Relaxed structures: Pm-3m YbHg(110) on Fm-3m TiC(100)

3 cells of YbHg(110) on 6 of TiC(100), with [1-11] along [011]; the film is strained by +3.0% and −2.9% in the plane and −0.1% along its normal. The learned potential PET-MAD placed the film on the substrate, for up to three pairs of terminations. DFT then relaxed up to 6 Å on each side of the interface, with the rest of the substrate held and the rest of the film rigid, and the same atoms of each slab alone.

The interface (36 C, 15 Hg, 36 Ti and 15 Yb atoms), relaxed in r2SCAN+rVV10:
102
Lattice="6.1178 0 0 0 9.1767 0 0 0 38.4" pbc="T T F"
C 3.058 0 7.123
C 6.117 0 7.123
C 3.058 3.059 7.123
C 6.117 3.059 7.123
C 3.058 6.118 7.123
C 6.117 6.118 7.123
Ti 1.528 1.53 7.224
Ti 4.587 1.53 7.224
Ti 1.528 4.589 7.224
Ti 4.587 4.589 7.224
Ti 1.528 7.648 7.224
Ti 4.587 7.648 7.224
Ti 3.058 0.002 9.313
Ti 6.117 0.002 9.313
C 1.528 1.529 9.296
C 4.587 1.529 9.296
Ti 3.058 3.061 9.313
Ti 6.117 3.061 9.313
C 1.528 4.588 9.296
C 4.587 4.588 9.296
Ti 3.058 6.12 9.313
Ti 6.117 6.12 9.313
C 1.528 7.647 9.296
C 4.587 7.647 9.296
C 0 -0.001 11.449
C 3.059 -0.001 11.449
C 0 3.058 11.449
C 3.059 3.058 11.449
C 0 6.117 11.449
C 3.059 6.117 11.449
Ti 1.528 1.532 11.457
Ti 4.587 1.532 11.457
Ti 1.528 4.591 11.457
Ti 4.587 4.591 11.457
Ti 1.528 7.65 11.457
Ti 4.587 7.65 11.457
Ti 0.002 0 13.605
Ti 3.055 0.001 13.605
C 1.531 1.528 13.627
C 4.588 1.532 13.629
Ti 0.001 3.06 13.606
Ti 3.059 3.059 13.605
C 1.529 4.589 13.626
C 4.588 4.589 13.625
Ti 3.057 6.118 13.606
Ti 6.117 6.118 13.605
C 1.527 7.65 13.627
C 4.588 7.647 13.628
Ti 1.529 1.53 15.748
Ti 4.595 1.529 15.74
Ti 1.529 4.589 15.743
Ti 4.588 4.589 15.742
Ti 1.528 7.647 15.748
Ti 4.581 7.648 15.74
C 6.114 0.006 15.798
C 0.001 3.055 15.804
C 3.063 3.061 15.789
C 3.056 6.122 15.803
C 6.113 6.116 15.79
C 3.062 9.172 15.797
Ti 0 0.012 17.848
Ti 3.071 3.07 17.826
Ti 6.105 6.108 17.827
Ti 3.057 9.164 17.845
Ti 0.012 3.054 17.866
Ti 3.047 6.123 17.865
C 1.556 1.527 18.029
C 4.571 1.537 18.017
C 1.529 4.589 17.954
C 4.588 4.589 18.024
C 1.503 7.649 18.029
C 4.603 7.639 18.009
Hg 1.541 4.583 20.324
Hg 5.346 1.457 20.419
Yb 2.275 1.562 20.435
Yb 4.599 4.588 20.444
Yb 0.837 7.611 20.439
Hg 3.884 7.721 20.408
Hg 3.575 3.009 23.032
Yb 0.505 3.086 22.955
Yb 2.6 6.085 22.956
Hg 5.649 6.157 23.028
Yb 4.609 9.17 23.002
Hg 1.55 9.176 23.106
Yb 2.571 1.525 25.603
Hg 5.63 1.525 25.603
Hg 1.552 4.584 25.603
Yb 4.61 4.584 25.603
Yb 0.532 7.643 25.603
Hg 3.591 7.643 25.603
Yb 0.534 3.05 28.229
Yb 2.573 6.109 28.229
Yb 4.612 9.167 28.229
Hg 3.595 3.055 28.442
Hg 5.634 6.113 28.442
Hg 1.556 9.172 28.442
Hg 5.629 1.52 30.802
Hg 1.551 4.579 30.802
Hg 3.59 7.638 30.802
Yb 2.571 1.522 31.117
Yb 4.61 4.58 31.117
Yb 0.531 7.639 31.117

The strained slab of Pm-3m YbHg(110) alone (15 Hg and 15 Yb atoms), relaxed in r2SCAN+rVV10:
30
Lattice="6.1178 0 0 0 9.1767 0 0 0 25.6" pbc="T T F"
Yb 2.574 1.517 7.519
Yb 4.614 4.575 7.519
Yb 0.535 7.635 7.519
Hg 5.633 1.517 7.69
Hg 1.555 4.576 7.69
Hg 3.594 7.634 7.69
Hg 3.594 3.047 10.149
Hg 5.634 6.106 10.149
Hg 1.555 9.165 10.149
Yb 0.535 3.047 10.205
Yb 2.575 6.105 10.205
Yb 4.614 9.164 10.205
Yb 2.574 1.518 12.787
Hg 5.633 1.518 12.787
Hg 1.555 4.577 12.787
Yb 4.614 4.577 12.787
Yb 0.535 7.636 12.787
Hg 3.594 7.636 12.787
Yb 0.537 3.042 15.412
Yb 2.576 6.101 15.412
Yb 4.615 9.16 15.412
Hg 3.598 3.047 15.625
Hg 5.637 6.106 15.625
Hg 1.559 9.165 15.625
Hg 5.633 1.512 17.986
Hg 1.554 4.571 17.986
Hg 3.593 7.63 17.986
Yb 2.574 1.514 18.3
Yb 4.613 4.573 18.3
Yb 0.534 7.632 18.3
